Relaxed point defects in Ba4Ru3O10 (Cmce)

Each is one defect in a periodic cell, named by the atoms that it adds and removes. Nearby atoms may have rearranged, and its site needn't be the most stable one. Unless it was free, the lattice is the bulk crystal's, which may come from another functional.

One O vacancy (Ba24O59Ru18), relaxed in r2SCAN:
101
Lattice="-8.6694 -6.6349 0 0 -13.2699 0 -17.3389 -13.2699 13.1055" pbc="T T T"
Ru -5.79 -13.294 0.013
Ru -2.879 -6.659 0.013
O -7.112 -14.777 0.47
O -4.456 -14.759 0.484
O -7.343 -8.137 0.462
O -4.213 -8.124 0.484
O -1.557 -8.142 0.47
O -1.327 -1.502 0.462
Ba -8.669 -16.761 1.271
Ba -5.774 -10.132 1.438
Ba -2.896 -3.497 1.438
O -5.729 -16.881 1.85
Ba -8.669 -12.826 1.818
Ba -2.91 -12.831 1.803
O -2.94 -10.246 1.85
Ba -5.759 -6.196 1.803
O -8.669 -10.208 1.891
Ru -8.669 -8.307 1.934
O -8.669 -19.469 2.005
Ru -5.8 -14.974 1.959
O -5.824 -12.865 2.033
Ru -2.87 -8.339 1.959
O -2.845 -6.23 2.033
O -13.022 -21.563 3.296
O -10.096 -15.132 3.266
O -7.243 -15.132 3.266
O -12.986 -14.928 3.296
O -10.107 -8.276 3.272
O -7.232 -8.276 3.272
O -11.539 -19.455 4.528
O -14.469 -12.82 4.528
O -8.669 -12.743 4.506
Ru -11.555 -21.555 4.595
Ru -14.453 -14.92 4.595
Ru -8.669 -14.941 4.605
Ba -8.669 -19.559 4.71
Ba -14.487 -19.466 4.742
O -14.452 -16.834 4.666
Ba -11.522 -12.831 4.742
O -11.556 -10.199 4.666
Ba -14.35 -23.363 5.15
Ba -11.658 -16.728 5.15
Ba -8.669 -10.137 5.117
O -16.007 -21.445 6.109
O -12.864 -21.377 6.091
O -10.001 -14.81 6.109
O -15.8 -14.725 6.059
O -13.144 -14.742 6.091
O -10.209 -8.09 6.059
Ru -11.542 -19.891 6.539
Ru -14.466 -13.256 6.539
Ru -8.669 -13.309 6.515
O -15.784 -25.017 6.986
O -16.018 -18.462 7.01
O -12.892 -18.432 7.025
O -10.225 -18.382 6.986
O -13.116 -11.797 7.025
O -9.99 -11.827 7.01
Ba -14.478 -16.447 8.025
Ba -11.53 -9.812 8.025
Ba -17.339 -23.053 8.096
Ba -17.339 -13.735 8.346
Ba -14.447 -20.378 8.355
O -17.339 -16.355 8.443
Ba -11.561 -13.743 8.355
O -14.418 -22.987 8.477
O -17.339 -20.364 8.539
O -11.541 -20.353 8.545
Ru -17.339 -18.28 8.493
Ru -11.559 -18.26 8.496
O -11.59 -16.352 8.477
O -14.467 -13.718 8.545
Ru -14.449 -11.625 8.496
O -21.661 -24.949 9.826
O -18.777 -24.913 9.807
O -15.901 -24.913 9.807
O -18.79 -18.293 9.823
O -15.888 -18.293 9.823
O -13.017 -11.679 9.826
O -23.115 -27.007 11.104
Ru -17.339 -24.918 11.135
O -20.232 -20.372 11.104
O -17.339 -13.735 11.082
Ru -23.121 -24.919 11.151
O -23.109 -23.001 11.182
O -17.339 -22.999 11.213
Ru -20.226 -18.284 11.151
O -20.238 -16.366 11.182
Ba -20.238 -27.024 11.286
Ba -23.109 -20.389 11.286
Ba -17.339 -20.374 11.289
Ba -17.339 -16.458 11.626
Ba -23.091 -29.723 11.654
Ba -20.256 -23.088 11.654
O -24.675 -31.732 12.604
O -24.45 -25.081 12.625
O -21.8 -25.091 12.635
O -18.672 -25.097 12.604
O -21.547 -18.456 12.635
O -18.897 -18.446 12.625
Ru -17.339 -13.297 13.093
